Relaxed structures: P-62m Pd2Si(10-10) on P-4m2 AlGaAs2(100) [zincblende (110)]

5 cells of Pd2Si(10-10) on 5 of AlGaAs2(100), with [1-21-6] along [02-1]; the film is strained by +3.0% and −2.5% in the plane and −0.1% along its normal. The learned potential PET-MAD placed the film on the substrate, for up to three pairs of terminations. DFT then relaxed up to 6 Å on each side of the interface, with the rest of the substrate held and the rest of the film rigid, and the same atoms of each slab alone.

The interface (30 Al, 60 As, 30 Ga, 90 Pd and 45 Si atoms), relaxed in r2SCAN+rVV10:
255
Lattice="-7.9918 5.6719 0 -3.9959 -11.3438 0 0 0 53.76" pbc="T T F"
As -5.997 -7.261 7.154
As -9.993 -1.589 7.154
As -5.997 -1.589 7.154
As -2.001 -1.589 7.154
As -5.997 4.082 7.154
Ga -7.995 -6.09 7.846
Ga -3.999 -6.09 7.846
Ga -7.995 -0.418 7.846
Ga -3.999 -0.418 7.846
Ga -7.995 5.254 7.846
Al -5.994 -8.497 9.285
Al -9.99 -2.825 9.285
Al -5.994 -2.825 9.285
Al -1.998 -2.825 9.285
Al -5.994 2.846 9.285
As -3.998 -9.912 9.403
As -7.994 -4.241 9.403
As -3.998 -4.24 9.403
As -7.994 1.431 9.403
As -3.998 1.431 9.403
As -5.991 -7.128 11.358
Ga -7.988 -5.69 11.401
Ga -3.992 -5.69 11.401
As -9.987 -1.456 11.358
As -5.991 -1.456 11.358
As -1.995 -1.456 11.358
Ga -7.988 -0.018 11.401
Ga -3.992 -0.018 11.401
As -5.991 4.216 11.358
Ga -7.988 5.654 11.401
As -3.996 -9.923 13.379
Al -5.994 -8.508 13.379
As -7.992 -4.251 13.379
As -3.996 -4.251 13.379
Al -9.99 -2.836 13.379
Al -5.994 -2.836 13.379
Al -1.998 -2.836 13.379
As -7.992 1.421 13.379
As -3.996 1.421 13.379
Al -5.994 2.836 13.379
As -5.994 -7.093 15.377
Ga -7.992 -5.672 15.377
Ga -3.996 -5.672 15.377
As -9.99 -1.421 15.377
As -5.994 -1.421 15.377
As -1.998 -1.421 15.377
Ga -7.992 0 15.377
Ga -3.996 0 15.377
Ga 0 0 15.377
As -5.994 4.251 15.377
As -3.996 -9.923 17.375
Al -5.994 -8.508 17.375
As -7.992 -4.251 17.375
As -3.996 -4.251 17.375
Al -9.99 -2.836 17.375
Al -5.994 -2.836 17.375
Al -1.998 -2.836 17.375
As -7.992 1.421 17.375
As -3.996 1.421 17.375
Al -5.994 2.836 17.375
As -5.994 -7.093 19.373
Ga -7.992 -5.672 19.373
Ga -3.996 -5.672 19.373
As -9.99 -1.421 19.373
As -5.994 -1.421 19.373
As -1.998 -1.421 19.373
Ga -7.992 0 19.373
Ga -3.996 0 19.373
Ga 0 0 19.373
As -5.994 4.251 19.373
As -3.996 -9.923 21.371
Al -5.994 -8.508 21.371
As -7.992 -4.251 21.371
As -3.996 -4.251 21.371
Al -9.99 -2.836 21.371
Al -5.994 -2.836 21.371
Al -1.998 -2.836 21.371
As -7.992 1.421 21.371
As -3.996 1.421 21.371
Al -5.994 2.836 21.371
As -5.994 -7.093 23.369
Ga -7.992 -5.672 23.369
Ga -3.996 -5.672 23.369
As -9.99 -1.421 23.369
As -5.994 -1.421 23.369
As -1.998 -1.421 23.369
Ga -7.992 0 23.369
Ga -3.996 0 23.369
Ga 0 0 23.369
As -5.994 4.251 23.369
As -3.993 -9.872 25.313
As -4.007 1.456 25.333
Al -6.028 2.809 25.347
Al -5.998 -8.483 25.38
As -7.969 -4.27 25.379
As -3.998 -4.246 25.367
Al -9.961 -2.839 25.375
Al -5.988 -2.816 25.409
Al -2.02 -2.819 25.368
As -8.03 1.409 25.381
Ga -11.953 -5.67 27.221
Ga -8.011 -5.762 27.332
As -2.046 -1.288 27.291
As -6.021 4.211 27.338
As -5.931 -7.106 27.411
Ga -3.947 -5.678 27.351
As -9.983 -1.461 27.411
As -6.005 -1.38 27.423
Ga -8.009 -0.023 27.381
Ga -4.063 0.099 27.353
Al -2.055 -2.755 29.189
Al -5.757 -8.689 29.27
As -7.933 -4.287 29.268
As -4.113 -4.223 29.305
As -8.035 1.515 29.287
As -4.045 1.66 29.319
As -3.801 -10.285 29.436
Al -10.099 -2.733 29.514
Al -6.004 -2.702 29.502
Al -6.22 3.199 29.567
Si -7.372 -5.631 31.253
Si -1.927 -1.111 31.34
Pd -3.94 0.239 31.347
Pd -7.439 4.905 31.258
Pd -4.306 -8.571 31.411
Pd -8.691 -7.637 31.442
Pd -9.539 -4.285 31.427
Pd -3.117 -3.151 31.409
Pd -10.181 -1.062 31.415
Pd -4.862 -5.372 31.533
Si -8.1 -2.25 31.549
Si -9.03 1.076 31.467
Si -6.664 -9.158 31.681
Pd -5.742 -1.852 31.823
Pd -6.521 1.666 31.807
Pd -6.313 -7.183 32.903
Pd -7.001 -3.986 32.927
Pd -1.349 0.588 32.943
Pd -8.749 3.04 32.892
Pd -7.859 -0.391 32.972
Si -3.898 -6.892 33.24
Si -11.035 -4.575 33.299
Si -4.649 -3.553 33.282
Si -5.484 0.081 33.328
Si -6.41 3.579 33.251
Pd -8.811 -5.897 33.64
Pd -2.411 -4.829 33.595
Pd -3.35 -1.343 33.562
Pd -9.358 -2.59 33.753
Pd -3.796 1.961 33.779
Pd -4.827 -8.762 34.807
Pd -6.39 -2.002 34.802
Pd -5.561 -5.394 34.86
Pd -7.283 1.487 34.867
Pd -7.973 4.805 34.862
Si -7.134 -7.384 35.184
Si -7.914 -4.048 35.21
Si -1.541 -2.87 35.174
Si -8.737 -0.582 35.202
Si -2.33 0.453 35.193
Pd -3.07 -6.728 35.51
Pd -3.86 -3.289 35.535
Pd -5.476 3.503 35.511
Pd -10.299 -4.429 35.567
Pd -4.714 0.107 35.58
Pd -4.807 -10.567 37.032
Si -3.516 -8.561 37.03
Pd -5.606 -7.164 37.032
Si -10.709 -6.292 37.03
Pd -8.198 -5.839 37.028
Si -4.315 -5.158 37.03
Pd -1.805 -4.705 37.028
Pd -6.405 -3.761 37.032
Pd -8.997 -2.436 37.028
Si -5.114 -1.755 37.03
Pd -2.604 -1.302 37.028
Pd -7.204 -0.358 37.032
Si -5.913 1.649 37.03
Pd -3.403 2.101 37.028
Pd -8.003 3.046 37.032
Pd -3.08 -6.705 38.512
Pd -10.273 -4.436 38.512
Pd -3.879 -3.302 38.512
Pd -4.679 0.101 38.512
Pd -5.478 3.505 38.512
Si -7.128 -7.428 38.891
Si -7.927 -4.024 38.891
Si -1.534 -2.89 38.891
Si -8.726 -0.621 38.891
Si -2.333 0.513 38.891
Pd -4.791 -8.784 39.231
Pd -5.59 -5.381 39.231
Pd -6.389 -1.978 39.231
Pd -7.188 1.425 39.231
Pd -7.987 4.828 39.231
Pd -8.788 -5.95 40.425
Pd -2.394 -4.816 40.425
Pd -9.587 -2.547 40.425
Pd -3.194 -1.412 40.425
Pd -3.993 1.991 40.425
Si -3.93 -6.858 40.767
Si -11.123 -4.589 40.767
Si -4.73 -3.455 40.767
Si -5.529 -0.052 40.767
Si -6.328 3.351 40.767
Pd -6.277 -7.274 41.143
Pd -7.076 -3.871 41.143
Pd -7.875 -0.468 41.143
Pd -1.482 0.666 41.143
Pd -8.674 2.935 41.143
Si -6.724 -9.13 42.602
Pd -4.198 -8.687 42.61
Pd -8.805 -7.745 42.622
Pd -2.412 -6.611 42.622
Si -7.524 -5.727 42.602
Pd -4.997 -5.284 42.61
Pd -9.605 -4.342 42.622
Pd -3.211 -3.208 42.622
Si -8.323 -2.324 42.602
Pd -5.796 -1.881 42.61
Si -1.929 -1.19 42.602
Pd -4.01 0.195 42.622
Si -9.122 1.079 42.602
Pd -6.596 1.522 42.61
Pd -7.395 4.925 42.61
Pd -6.284 -7.261 44.067
Pd -7.083 -3.857 44.067
Pd -7.882 -0.454 44.067
Pd -1.489 0.68 44.067
Pd -8.681 2.949 44.067
Si -3.946 -6.947 44.465
Si -11.139 -4.678 44.465
Si -4.745 -3.544 44.465
Si -5.544 -0.141 44.465
Si -6.344 3.263 44.465
Pd -8.807 -5.976 44.816
Pd -2.414 -4.841 44.816
Pd -9.606 -2.573 44.816
Pd -3.213 -1.438 44.816
Pd -4.012 1.965 44.816
Pd -5.267 -8.793 46.132
Pd -6.066 -5.39 46.132
Pd -6.866 -1.987 46.132
Pd -0.472 -0.852 46.132
Pd -7.665 1.417 46.132
Si -7.315 -7.466 46.278
Si -8.114 -4.062 46.278
Si -1.72 -2.928 46.278
Si -8.913 -0.659 46.278
Si -2.52 0.475 46.278
Pd -3.27 -6.789 46.635
Pd -10.462 -4.52 46.635
Pd -4.069 -3.386 46.635
Pd -4.868 0.017 46.635
Pd -5.667 3.421 46.635

The strained slab of P-62m Pd2Si(10-10) alone (90 Pd and 45 Si atoms), relaxed in r2SCAN+rVV10:
135
Lattice="-7.9918 5.6719 0 -3.9959 -11.3438 0 0 0 28.8" pbc="T T F"
Pd -8.613 -7.655 6.774
Pd -9.4 -4.298 6.784
Pd -3.011 -3.141 6.784
Pd -10.209 -0.86 6.769
Pd -3.808 0.246 6.774
Si -6.601 -9.067 6.869
Si -7.365 -5.659 6.887
Si -8.202 -2.263 6.869
Si -1.786 -1.127 6.88
Si -8.973 1.146 6.881
Pd -4.088 -8.604 7.135
Pd -5.698 -1.796 7.119
Pd -7.298 5.016 7.136
Pd -4.89 -5.193 7.158
Pd -6.481 1.607 7.157
Pd -6.225 -7.243 8.289
Pd -7.038 -3.811 8.292
Pd -7.83 -0.433 8.289
Pd -1.447 0.72 8.289
Pd -8.625 2.981 8.293
Si -3.823 -6.773 8.623
Si -11.028 -4.5 8.624
Si -4.634 -3.344 8.624
Si -5.425 0.02 8.623
Si -6.224 3.457 8.624
Pd -2.276 -4.778 9.04
Pd -9.501 -2.504 9.023
Pd -3.074 -1.371 9.046
Pd -3.911 2.033 9.017
Pd -8.648 -5.911 9.057
Pd -4.815 -8.748 10.219
Pd -5.631 -5.345 10.216
Pd -6.41 -1.937 10.218
Pd -7.221 1.458 10.217
Pd -8.021 4.871 10.216
Si -7.118 -7.403 10.55
Si -7.921 -3.977 10.553
Si -1.524 -2.858 10.553
Si -8.719 -0.586 10.55
Si -2.327 0.56 10.551
Pd -3.084 -6.673 10.897
Pd -10.273 -4.407 10.894
Pd -3.882 -3.276 10.894
Pd -4.678 0.135 10.896
Pd -5.484 3.533 10.897
Pd -4.804 -10.537 12.392
Si -3.513 -8.531 12.39
Pd -5.603 -7.134 12.392
Si -10.706 -6.262 12.39
Pd -8.195 -5.809 12.388
Si -4.312 -5.128 12.39
Pd -1.802 -4.675 12.388
Pd -6.402 -3.731 12.392
Pd -8.994 -2.406 12.388
Si -5.112 -1.725 12.39
Pd -2.601 -1.272 12.388
Pd -7.201 -0.328 12.392
Si -5.911 1.679 12.39
Pd -3.4 2.131 12.388
Pd -8.001 3.075 12.392
Pd -3.077 -6.675 13.872
Pd -10.27 -4.406 13.872
Pd -3.877 -3.272 13.872
Pd -4.676 0.131 13.872
Pd -5.475 3.534 13.872
Si -7.125 -7.398 14.251
Si -7.924 -3.995 14.251
Si -1.531 -2.86 14.251
Si -8.724 -0.591 14.251
Si -2.33 0.543 14.251
Pd -4.788 -8.755 14.591
Pd -5.587 -5.352 14.591
Pd -6.386 -1.948 14.591
Pd -7.186 1.455 14.591
Pd -7.985 4.858 14.591
Pd -8.785 -5.92 15.785
Pd -2.392 -4.786 15.785
Pd -9.584 -2.517 15.785
Pd -3.191 -1.383 15.785
Pd -3.99 2.021 15.785
Si -3.927 -6.828 16.127
Si -11.12 -4.559 16.127
Si -4.727 -3.425 16.127
Si -5.526 -0.022 16.127
Si -6.325 3.381 16.127
Pd -6.274 -7.244 16.503
Pd -7.073 -3.841 16.503
Pd -7.872 -0.438 16.503
Pd -1.479 0.696 16.503
Pd -8.671 2.965 16.503
Si -6.721 -9.1 17.962
Pd -4.195 -8.658 17.97
Pd -8.802 -7.715 17.982
Pd -2.409 -6.581 17.982
Si -7.521 -5.697 17.962
Pd -4.994 -5.255 17.97
Pd -9.602 -4.312 17.982
Pd -3.208 -3.178 17.982
Si -8.32 -2.294 17.962
Pd -5.793 -1.851 17.97
Si -1.926 -1.16 17.962
Pd -4.007 0.225 17.982
Si -9.119 1.109 17.962
Pd -6.593 1.552 17.97
Pd -7.392 4.955 17.97
Pd -6.281 -7.231 19.427
Pd -7.08 -3.828 19.427
Pd -7.879 -0.425 19.427
Pd -1.486 0.71 19.427
Pd -8.678 2.979 19.427
Si -3.943 -6.917 19.824
Si -11.136 -4.648 19.824
Si -4.742 -3.514 19.824
Si -5.542 -0.111 19.824
Si -6.341 3.292 19.824
Pd -8.804 -5.946 20.176
Pd -2.411 -4.812 20.176
Pd -9.603 -2.543 20.176
Pd -3.21 -1.409 20.176
Pd -4.009 1.995 20.176
Pd -5.264 -8.763 21.492
Pd -6.064 -5.36 21.492
Pd -6.863 -1.957 21.492
Pd -0.469 -0.823 21.492
Pd -7.662 1.446 21.492
Si -7.312 -7.436 21.638
Si -8.111 -4.033 21.638
Si -1.718 -2.898 21.638
Si -8.91 -0.63 21.638
Si -2.517 0.505 21.638
Pd -3.267 -6.759 21.995
Pd -10.459 -4.49 21.995
Pd -4.066 -3.356 21.995
Pd -4.865 0.047 21.995
Pd -5.664 3.45 21.995
